Relaxed structures from a DFT study of Ti on Al's site at the 1/2⟨110⟩ edge dislocation in Al (Fm-3m)

They can include metastable forms and reference structures, such as a clean host or a free molecule. Learned potentials proposed many of the starting structures, and made any amorphous part.

The defect in the dipole's cell (Al743Ti), relaxed in PBEsol with the first 502 atoms held:
744
Lattice="44.2214 0 0 0.0733 27.8419 2.4589 0 0 9.8355" pbc="T T T"
Al 5.705 1.381 0.748
Al 17.616 1.38 0.744
Al 8.663 1.494 0.717
Al 11.652 1.538 0.703
Al 14.649 1.497 0.713
Al 35.269 0.74 0.849
Al 29.39 0.795 0.841
Al 38.201 0.826 0.834
Al 26.454 0.918 0.82
Al 41.128 0.952 0.814
Al 23.516 1.069 0.798
Al 44.054 1.094 0.795
Al 2.763 1.239 0.775
Al 20.571 1.227 0.774
Al 29.549 7.71 0.784
Al 26.724 7.805 0.781
Al 23.913 7.932 0.781
Al 43.688 7.966 0.775
Al 2.254 8.104 0.787
Al 21.132 8.079 0.795
Al 18.395 8.247 0.841
Al 4.997 8.258 0.827
Al 32.329 0.727 0.852
Al 7.69 8.405 0.917
Al 15.707 8.394 0.939
Al 10.361 8.413 1.019
Al 13.035 8.398 1.031
Al 7.086 3.719 1.524
Al 16.238 3.718 1.517
Al 10.112 3.793 1.476
Al 13.195 3.79 1.47
Al 33.798 3.027 1.644
Al 27.994 3.139 1.628
Al 30.898 3.052 1.641
Al 36.697 3.073 1.636
Al 39.597 3.172 1.621
Al 25.085 3.265 1.61
Al 42.499 3.298 1.605
Al 1.188 3.435 1.587
Al 22.164 3.411 1.589
Al 4.118 3.578 1.564
Al 19.221 3.568 1.561
Al 25.406 10.202 1.598
Al 22.637 10.352 1.61
Al 3.505 10.539 1.625
Al 19.889 10.521 1.634
Al 22.864 17.443 1.628
Al 20.097 17.596 1.641
Al 6.101 17.719 1.649
Al 17.312 17.719 1.646
Al 8.904 17.8 1.65
Al 11.71 17.828 1.65
Al 14.514 17.8 1.649
Al 6.241 10.697 1.658
Al 17.155 10.689 1.668
Al 8.977 10.79 1.696
Al 11.7 10.8 1.716
Al 14.421 10.78 1.704
Al 11.655 6.036 2.095
Al 8.524 6.027 2.199
Al 14.783 6.018 2.173
Al 5.454 5.922 2.335
Al 17.883 5.912 2.322
Al 32.364 5.342 2.441
Al 29.497 5.393 2.436
Al 35.23 5.352 2.439
Al 38.097 5.42 2.431
Al 26.625 5.492 2.425
Al 40.967 5.527 2.42
Al 23.745 5.62 2.411
Al 43.842 5.652 2.407
Al 2.512 5.784 2.388
Al 20.845 5.761 2.386
Al 24.095 12.63 2.425
Al 21.346 12.799 2.448
Al 24.37 19.717 2.442
Al 1.468 26.739 2.443
Al 22.008 26.727 2.445
Al 4.394 26.88 2.424
Al 19.069 26.879 2.423
Al 7.321 27.003 2.404
Al 16.133 27.007 2.401
Al 4.802 12.976 2.467
Al 18.598 12.964 2.473
Al 7.563 13.094 2.491
Al 10.326 13.146 2.512
Al 13.083 13.143 2.515
Al 15.841 13.085 2.497
Al 21.592 19.866 2.459
Al 4.633 19.992 2.464
Al 18.784 19.995 2.46
Al 7.463 20.091 2.46
Al 10.297 20.148 2.455
Al 13.13 20.15 2.454
Al 15.961 20.096 2.456
Al 27.911 26.417 2.5
Al 24.955 26.569 2.469
Al 42.76 26.595 2.463
Al 22.045 1.147 3.245
Al 1.297 1.166 3.244
Al 4.233 1.311 3.221
Al 19.095 1.305 3.219
Al 7.181 1.444 3.191
Al 16.135 1.446 3.186
Al 10.153 1.526 3.166
Al 13.155 1.528 3.164
Al 28.135 7.753 3.241
Al 25.316 7.866 3.239
Al 0.865 8.034 3.237
Al 22.517 8.003 3.244
Al 33.799 0.723 3.311
Al 30.859 0.752 3.307
Al 36.736 0.776 3.302
Al 27.922 0.852 3.29
Al 39.665 0.886 3.283
Al 24.986 0.992 3.268
Al 42.591 1.023 3.263
Al 3.632 8.179 3.261
Al 19.757 8.16 3.271
Al 6.349 8.34 3.325
Al 17.047 8.333 3.343
Al 22.78 15.08 3.26
Al 20.027 15.244 3.281
Al 6.145 15.385 3.292
Al 17.263 15.379 3.293
Al 8.927 15.467 3.3
Al 11.709 15.494 3.305
Al 14.488 15.464 3.302
Al 26.151 21.96 3.344
Al 23.22 22.108 3.301
Al 3.112 22.243 3.283
Al 20.329 22.245 3.282
Al 5.983 22.359 3.272
Al 8.851 22.444 3.263
Al 14.583 22.448 3.261
Al 17.453 22.364 3.269
Al 11.717 22.477 3.258
Al 9.027 8.428 3.433
Al 11.697 8.394 3.499
Al 14.37 8.41 3.452
Al 11.652 3.796 3.923
Al 2.65 3.506 4.036
Al 20.697 3.488 4.035
Al 17.735 3.647 4
Al 5.596 3.651 4.005
Al 8.59 3.769 3.958
Al 14.726 3.768 3.95
Al 32.348 3.03 4.102
Al 35.247 3.042 4.1
Al 29.447 3.089 4.094
Al 38.147 3.118 4.088
Al 26.541 3.199 4.078
Al 41.047 3.233 4.072
Al 23.627 3.337 4.059
Al 43.952 3.366 4.055
Al 26.798 10.138 4.054
Al 24.019 10.274 4.062
Al 21.261 10.434 4.079
Al 2.13 10.458 4.072
Al 4.874 10.62 4.099
Al 18.521 10.609 4.109
Al 15.787 10.747 4.146
Al 7.609 10.757 4.136
Al 24.239 17.359 4.075
Al 21.483 17.522 4.095
Al 4.702 17.663 4.107
Al 18.706 17.662 4.103
Al 7.502 17.765 4.108
Al 10.307 17.821 4.109
Al 13.113 17.821 4.108
Al 15.914 17.766 4.107
Al 24.828 24.307 4.126
Al 1.567 24.467 4.101
Al 21.895 24.46 4.102
Al 4.472 24.598 4.084
Al 18.979 24.6 4.082
Al 7.372 24.71 4.068
Al 16.072 24.715 4.065
Al 10.271 24.779 4.057
Al 13.17 24.782 4.056
Al 10.341 10.801 4.169
Al 13.059 10.794 4.173
Al 10.096 6.039 4.586
Al 13.213 6.032 4.57
Al 6.968 5.985 4.738
Al 16.353 5.978 4.715
Al 19.376 5.836 4.822
Al 3.973 5.853 4.828
Al 11.724 27.094 4.846
Al 33.797 5.339 4.899
Al 28.062 5.438 4.89
Al 30.931 5.361 4.898
Al 36.663 5.38 4.894
Al 39.532 5.47 4.885
Al 25.187 5.554 4.878
Al 42.403 5.588 4.873
Al 1.063 5.718 4.858
Al 22.299 5.689 4.859
Al 25.473 12.552 4.875
Al 22.72 12.714 4.894
Al 3.424 12.899 4.914
Al 19.973 12.884 4.919
Al 6.181 13.042 4.938
Al 17.221 13.032 4.944
Al 22.986 19.793 4.912
Al 20.191 19.933 4.919
Al 6.047 20.046 4.921
Al 17.374 20.05 4.917
Al 8.88 20.126 4.916
Al 14.546 20.129 4.914
Al 11.713 20.156 4.913
Al 26.432 26.49 4.943
Al 23.481 26.648 4.915
Al 44.226 26.667 4.911
Al 2.931 26.811 4.892
Al 20.538 26.804 4.893
Al 5.857 26.946 4.872
Al 17.601 26.947 4.871
Al 8.787 27.05 4.854
Al 14.664 27.054 4.852
Al 8.945 13.128 4.961
Al 14.462 13.121 4.967
Al 11.705 13.151 4.976
Al 29.393 26.355 4.975
Al 8.663 1.494 5.635
Al 11.652 1.538 5.621
Al 14.649 1.497 5.631
Al 26.454 0.919 5.738
Al 41.128 0.952 5.732
Al 23.516 1.069 5.716
Al 44.054 1.094 5.713
Al 2.763 1.239 5.692
Al 20.571 1.227 5.692
Al 5.705 1.381 5.666
Al 17.616 1.38 5.662
Al 29.549 7.71 5.702
Al 26.724 7.805 5.698
Al 23.913 7.932 5.698
Al 43.688 7.966 5.693
Al 2.254 8.104 5.704
Al 21.132 8.079 5.712
Al 4.997 8.258 5.745
Al 24.154 14.994 5.707
Al 21.405 15.164 5.73
Al 4.758 15.325 5.746
Al 18.647 15.317 5.747
Al 21.772 22.178 5.749
Al 4.548 22.304 5.736
Al 18.89 22.308 5.734
Al 7.418 22.407 5.726
Al 16.018 22.412 5.723
Al 10.284 22.468 5.719
Al 13.15 22.47 5.718
Al 32.329 0.727 5.77
Al 35.269 0.74 5.767
Al 29.39 0.795 5.759
Al 38.201 0.826 5.752
Al 18.395 8.247 5.759
Al 7.69 8.405 5.835
Al 7.536 15.433 5.756
Al 15.876 15.428 5.757
Al 10.318 15.488 5.762
Al 13.099 15.486 5.763
Al 24.678 22.036 5.776
Al 10.361 8.413 5.937
Al 13.035 8.397 5.948
Al 15.707 8.394 5.856
Al 7.086 3.719 6.442
Al 16.238 3.718 6.435
Al 10.112 3.792 6.393
Al 13.195 3.789 6.388
Al 27.994 3.139 6.546
Al 39.597 3.172 6.539
Al 25.085 3.265 6.528
Al 42.499 3.298 6.522
Al 1.188 3.435 6.505
Al 22.164 3.411 6.507
Al 4.118 3.578 6.481
Al 19.221 3.568 6.479
Al 25.406 10.202 6.516
Al 22.637 10.352 6.528
Al 3.505 10.539 6.543
Al 22.864 17.443 6.545
Al 20.435 24.532 6.55
Al 5.922 24.658 6.534
Al 17.525 24.662 6.532
Al 8.822 24.752 6.52
Al 11.72 24.79 6.514
Al 14.621 24.756 6.518
Al 33.798 3.027 6.561
Al 30.898 3.052 6.558
Al 36.697 3.073 6.554
Al 19.889 10.521 6.552
Al 6.241 10.697 6.576
Al 17.155 10.689 6.586
Al 8.977 10.79 6.614
Al 11.7 10.8 6.634
Al 14.421 10.78 6.622
Al 20.097 17.596 6.559
Al 6.101 17.719 6.567
Al 17.312 17.719 6.564
Al 8.904 17.8 6.567
Al 11.71 17.828 6.567
Al 14.514 17.8 6.566
Al 26.307 24.227 6.601
Al 23.359 24.385 6.572
Al 3.02 24.534 6.551
Al 11.655 6.036 7.013
Al 8.525 6.027 7.116
Al 14.782 6.018 7.09
Al 17.883 5.912 7.24
Al 38.097 5.42 7.349
Al 26.625 5.492 7.343
Al 40.967 5.527 7.338
Al 23.745 5.62 7.328
Al 43.842 5.652 7.325
Al 2.512 5.784 7.306
Al 20.845 5.761 7.304
Al 5.454 5.922 7.253
Al 24.095 12.63 7.343
Al 4.394 26.88 7.342
Al 19.069 26.879 7.341
Al 7.321 27.003 7.321
Al 16.133 27.007 7.319
Al 10.255 27.081 7.307
Al 13.195 27.084 7.307
Al 32.364 5.342 7.358
Al 29.497 5.393 7.354
Al 35.23 5.352 7.356
Al 21.346 12.799 7.365
Al 4.802 12.976 7.385
Al 18.598 12.964 7.391
Al 7.563 13.094 7.408
Al 10.326 13.146 7.43
Al 13.083 13.143 7.433
Al 15.841 13.085 7.415
Al 24.37 19.717 7.36
Al 21.592 19.866 7.376
Al 4.633 19.992 7.382
Al 18.784 19.995 7.377
Al 7.463 20.091 7.377
Al 10.297 20.148 7.373
Al 13.13 20.15 7.372
Al 15.961 20.096 7.374
Al 27.911 26.417 7.418
Al 24.955 26.569 7.387
Al 42.76 26.595 7.38
Al 1.468 26.739 7.361
Al 22.008 26.727 7.363
Al 4.233 1.311 8.139
Al 19.095 1.305 8.136
Al 7.181 1.444 8.108
Al 16.135 1.446 8.104
Al 10.153 1.526 8.083
Al 13.154 1.528 8.081
Al 33.799 0.723 8.229
Al 30.859 0.752 8.224
Al 36.736 0.776 8.219
Al 27.922 0.852 8.207
Al 39.665 0.886 8.2
Al 24.986 0.992 8.185
Al 42.591 1.023 8.18
Al 22.045 1.147 8.163
Al 1.297 1.166 8.161
Al 28.135 7.753 8.158
Al 25.316 7.866 8.156
Al 0.865 8.034 8.155
Al 22.518 8.003 8.161
Al 3.632 8.179 8.178
Al 19.757 8.159 8.188
Al 6.349 8.34 8.242
Al 22.78 15.08 8.178
Al 20.027 15.244 8.198
Al 6.145 15.385 8.21
Al 17.263 15.379 8.211
Al 8.927 15.467 8.218
Al 11.709 15.494 8.223
Al 14.488 15.464 8.22
Al 23.22 22.108 8.219
Al 3.112 22.243 8.201
Al 20.329 22.245 8.2
Al 5.983 22.359 8.19
Al 8.851 22.444 8.18
Al 14.583 22.448 8.178
Al 17.453 22.364 8.187
Al 11.717 22.477 8.176
Al 17.047 8.334 8.26
Al 26.151 21.96 8.262
Al 9.026 8.428 8.35
Al 11.697 8.394 8.416
Al 14.37 8.41 8.369
Al 11.652 3.796 8.841
Al 17.735 3.647 8.917
Al 5.597 3.651 8.922
Al 8.59 3.769 8.875
Al 14.726 3.768 8.867
Al 32.348 3.03 9.02
Al 35.247 3.042 9.017
Al 29.447 3.089 9.011
Al 38.147 3.118 9.005
Al 26.541 3.199 8.996
Al 41.047 3.233 8.989
Al 23.627 3.337 8.976
Al 43.952 3.366 8.972
Al 2.649 3.506 8.953
Al 20.697 3.488 8.953
Al 26.798 10.138 8.971
Al 24.019 10.274 8.979
Al 21.261 10.434 8.996
Al 2.13 10.458 8.99
Al 4.874 10.62 9.017
Al 18.522 10.609 9.026
Al 24.239 17.359 8.993
Al 21.483 17.522 9.012
Al 4.702 17.663 9.024
Al 18.706 17.662 9.021
Al 7.502 17.765 9.025
Al 10.307 17.821 9.026
Al 13.113 17.821 9.025
Al 15.914 17.766 9.024
Al 24.828 24.307 9.044
Al 1.567 24.467 9.018
Al 21.895 24.46 9.019
Al 4.472 24.598 9.001
Al 18.979 24.6 8.999
Al 7.372 24.71 8.985
Al 16.072 24.715 8.983
Al 10.271 24.779 8.975
Al 13.17 24.782 8.974
Al 15.787 10.747 9.063
Al 7.609 10.757 9.053
Al 10.341 10.801 9.086
Al 13.059 10.794 9.09
Al 10.095 6.039 9.503
Al 13.213 6.032 9.488
Al 16.352 5.978 9.631
Al 19.376 5.836 9.739
Al 3.973 5.853 9.745
Al 6.968 5.985 9.654
Al 33.797 5.339 9.816
Al 28.062 5.438 9.807
Al 30.931 5.361 9.815
Al 36.663 5.38 9.811
Al 39.532 5.47 9.802
Al 25.187 5.554 9.795
Al 42.403 5.588 9.79
Al 1.063 5.718 9.775
Al 22.299 5.689 9.777
Al 25.473 12.552 9.792
Al 22.72 12.714 9.812
Al 3.424 12.899 9.832
Al 19.973 12.884 9.837
Al 22.986 19.793 9.829
Al 20.191 19.933 9.836
Al 6.047 20.046 9.838
Al 17.374 20.05 9.834
Al 8.88 20.126 9.833
Al 14.546 20.129 9.831
Al 11.713 20.156 9.83
Al 23.481 26.648 9.833
Al 44.226 26.667 9.828
Al 2.931 26.811 9.81
Al 20.538 26.804 9.81
Al 5.857 26.946 9.79
Al 17.601 26.948 9.788
Al 8.787 27.05 9.771
Al 11.724 27.094 9.764
Al 14.664 27.054 9.77
Al 6.181 13.042 9.855
Al 17.221 13.032 9.861
Al 8.945 13.128 9.878
Al 14.462 13.122 9.884
Al 11.705 13.151 9.893
Al 29.393 26.355 9.893
Al 26.432 26.49 9.86
Al 24.154 14.994 10.624
Al 21.405 15.164 10.648
Al 7.418 22.407 10.643
Al 16.018 22.412 10.64
Al 10.284 22.468 10.636
Al 13.15 22.47 10.635
Al 4.758 15.325 10.664
Al 18.647 15.317 10.664
Al 7.536 15.433 10.673
Al 15.876 15.428 10.674
Al 10.318 15.488 10.68
Al 13.099 15.486 10.681
Al 24.677 22.036 10.693
Al 21.772 22.178 10.667
Al 4.548 22.304 10.654
Al 18.89 22.308 10.651
Al 17.525 24.662 11.449
Al 8.822 24.751 11.437
Al 11.72 24.79 11.431
Al 14.621 24.756 11.435
Al 26.307 24.227 11.519
Al 23.359 24.385 11.489
Al 3.02 24.534 11.468
Al 20.435 24.532 11.468
Al 5.922 24.658 11.452
Al 10.255 27.081 12.225
Al 13.195 27.084 12.224
Al 32.383 7.665 0.788
Al 35.217 7.673 0.788
Al 38.045 7.738 0.783
Al 40.873 7.842 0.778
Al 31.073 17.029 1.538
Al 33.786 17.007 1.536
Al 30.993 10.005 1.592
Al 33.801 9.993 1.593
Al 36.603 10.049 1.592
Al 28.194 10.082 1.593
Al 39.401 10.12 1.595
Al 42.197 10.236 1.597
Al 0.75 10.382 1.606
Al 28.335 17.105 1.569
Ti 36.496 17.064 1.558
Al 39.229 17.148 1.592
Al 25.606 17.27 1.603
Al 41.978 17.304 1.623
Al 0.525 17.456 1.639
Al 3.305 17.599 1.646
Al 32.436 19.43 2.209
Al 35.099 19.349 2.265
Al 29.772 19.409 2.277
Al 32.395 12.316 2.403
Al 29.622 12.37 2.404
Al 35.184 12.359 2.402
Al 37.969 12.425 2.411
Al 26.853 12.48 2.41
Al 40.753 12.506 2.424
Al 43.512 12.657 2.433
Al 2.046 12.82 2.446
Al 37.777 19.411 2.356
Al 27.091 19.544 2.387
Al 40.48 19.588 2.419
Al 43.24 19.726 2.454
Al 1.816 19.866 2.465
Al 30.888 26.304 2.529
Al 33.894 26.273 2.533
Al 36.867 26.328 2.516
Al 39.821 26.454 2.485
Al 30.965 7.678 3.244
Al 33.799 7.659 3.247
Al 36.632 7.7 3.243
Al 39.463 7.782 3.239
Al 42.284 7.901 3.233
Al 33.771 14.647 3.197
Al 31.023 14.672 3.201
Al 36.55 14.739 3.182
Al 28.274 14.764 3.215
Al 39.334 14.784 3.236
Al 25.523 14.909 3.236
Al 42.083 14.932 3.259
Al 0.61 15.1 3.27
Al 3.373 15.256 3.282
Al 41.556 21.981 3.318
Al 0.236 22.11 3.296
Al 38.593 21.838 3.384
Al 35.517 21.739 3.538
Al 29.211 21.822 3.47
Al 32.355 21.788 3.603
Al 35.202 9.999 4.048
Al 38.004 10.063 4.048
Al 32.423 16.999 3.996
Al 35.141 17.02 3.976
Al 29.704 17.054 4.007
Al 37.872 17.082 4.006
Al 26.971 17.183 4.047
Al 29.59 10.036 4.054
Al 32.395 9.987 4.054
Al 40.805 10.169 4.056
Al 43.589 10.305 4.062
Al 40.609 17.206 4.068
Al 43.36 17.379 4.087
Al 1.912 17.529 4.103
Al 39.938 24.186 4.142
Al 42.879 24.329 4.117
Al 30.82 24.039 4.216
Al 33.923 24.007 4.226
Al 27.798 24.147 4.164
Al 36.958 24.05 4.186
Al 31.109 19.408 4.688
Al 33.778 19.41 4.679
Al 36.448 19.386 4.812
Al 28.439 19.46 4.794
Al 31.005 12.335 4.865
Al 33.788 12.311 4.86
Al 28.234 12.418 4.867
Al 36.577 12.353 4.853
Al 39.365 12.441 4.874
Al 42.136 12.578 4.89
Al 0.672 12.737 4.899
Al 39.121 19.494 4.86
Al 25.737 19.634 4.881
Al 41.851 19.651 4.896
Al 0.412 19.797 4.919
Al 3.222 19.931 4.925
Al 41.293 26.524 4.932
Al 32.389 26.275 4.991
Al 35.385 26.296 4.987
Al 38.346 26.39 4.958
Al 35.166 14.666 5.625
Al 37.939 14.733 5.645
Al 32.383 7.661 5.705
Al 35.216 7.674 5.705
Al 38.048 7.737 5.701
Al 40.874 7.838 5.695
Al 29.653 14.714 5.666
Al 32.405 14.657 5.657
Al 26.899 14.83 5.683
Al 40.702 14.858 5.709
Al 43.452 15.019 5.723
Al 1.99 15.178 5.735
Al 1.678 22.178 5.746
Al 40.092 21.915 5.79
Al 43.014 22.046 5.758
Al 37.053 21.8 5.946
Al 27.662 21.883 5.853
Al 30.799 21.789 6.017
Al 33.938 21.767 6.057
Al 33.788 17.006 6.448
Al 30.993 10.005 6.514
Al 33.799 9.986 6.513
Al 36.604 10.027 6.508
Al 28.193 10.082 6.513
Al 39.404 10.11 6.514
Al 42.198 10.234 6.517
Al 0.752 10.381 6.525
Al 31.071 17.028 6.456
Al 36.514 17.025 6.476
Al 28.337 17.106 6.487
Al 39.245 17.143 6.516
Al 25.607 17.272 6.521
Al 41.984 17.301 6.54
Al 0.525 17.454 6.556
Al 3.305 17.598 6.564
Al 29.305 24.077 6.65
Al 38.457 24.121 6.618
Al 41.417 24.261 6.583
Al 0.117 24.398 6.565
Al 32.371 24.016 6.689
Al 35.445 24.025 6.675
Al 32.436 19.421 7.114
Al 29.771 19.41 7.197
Al 35.11 19.374 7.205
Al 32.404 12.322 7.321
Al 35.186 12.327 7.309
Al 29.624 12.375 7.324
Al 37.967 12.391 7.316
Al 26.853 12.48 7.329
Al 40.744 12.512 7.341
Al 37.791 19.434 7.31
Al 27.093 19.546 7.305
Al 40.498 19.59 7.336
Al 43.51 12.661 7.352
Al 2.047 12.82 7.364
Al 43.247 19.731 7.371
Al 1.818 19.865 7.383
Al 30.886 26.304 7.445
Al 36.87 26.334 7.432
Al 39.823 26.456 7.401
Al 33.887 26.276 7.451
Al 31.044 14.688 8.119
Al 33.803 14.664 8.109
Al 36.552 14.682 8.087
Al 28.281 14.766 8.134
Al 39.303 14.795 8.147
Al 30.966 7.679 8.163
Al 33.8 7.661 8.165
Al 36.632 7.697 8.163
Al 39.461 7.785 8.158
Al 42.283 7.901 8.152
Al 25.526 14.909 8.152
Al 42.063 14.947 8.176
Al 0.604 15.101 8.19
Al 3.371 15.255 8.2
Al 41.569 21.988 8.229
Al 0.243 22.116 8.21
Al 38.618 21.868 8.297
Al 29.214 21.821 8.393
Al 32.367 21.776 8.525
Al 35.497 21.769 8.472
Al 32.428 17.03 8.905
Al 35.148 17.001 8.941
Al 29.706 17.056 8.933
Al 29.594 10.038 8.971
Al 32.398 9.993 8.972
Al 35.203 10.004 8.971
Al 38.002 10.07 8.973
Al 40.8 10.175 8.974
Al 43.586 10.308 8.978
Al 37.877 17.07 8.977
Al 26.971 17.181 8.962
Al 40.612 17.239 8.985
Al 43.361 17.379 9.012
Al 1.913 17.528 9.019
Al 42.882 24.331 9.032
Al 30.828 24.034 9.135
Al 33.917 24.011 9.148
Al 27.798 24.147 9.08
Al 36.962 24.056 9.101
Al 39.946 24.197 9.058
Al 31.088 19.419 9.605
Al 33.75 19.424 9.578
Al 36.449 19.354 9.706
Al 28.428 19.461 9.717
Al 31.017 12.342 9.777
Al 33.797 12.325 9.779
Al 28.239 12.423 9.782
Al 36.576 12.388 9.779
Al 39.352 12.458 9.795
Al 42.124 12.585 9.801
Al 0.667 12.741 9.815
Al 39.144 19.528 9.77
Al 25.733 19.633 9.797
Al 41.87 19.67 9.817
Al 0.418 19.798 9.839
Al 3.225 19.93 9.842
Al 32.384 26.279 9.91
Al 35.385 26.291 9.906
Al 38.347 26.388 9.877
Al 41.297 26.527 9.851
Al 29.659 14.72 10.583
Al 32.417 14.663 10.573
Al 35.18 14.711 10.58
Al 26.899 14.83 10.601
Al 37.924 14.779 10.6
Al 40.69 14.864 10.626
Al 43.447 15.024 10.642
Al 1.99 15.178 10.653
Al 40.108 21.928 10.717
Al 43.019 22.052 10.678
Al 1.677 22.178 10.665
Al 37.096 21.781 10.81
Al 27.657 21.886 10.771
Al 30.791 21.794 10.939
Al 33.942 21.756 10.984
Al 38.457 24.11 11.541
Al 41.416 24.261 11.507
Al 0.115 24.397 11.485
Al 32.372 24.017 11.607
Al 35.457 24.002 11.585
Al 29.301 24.081 11.565
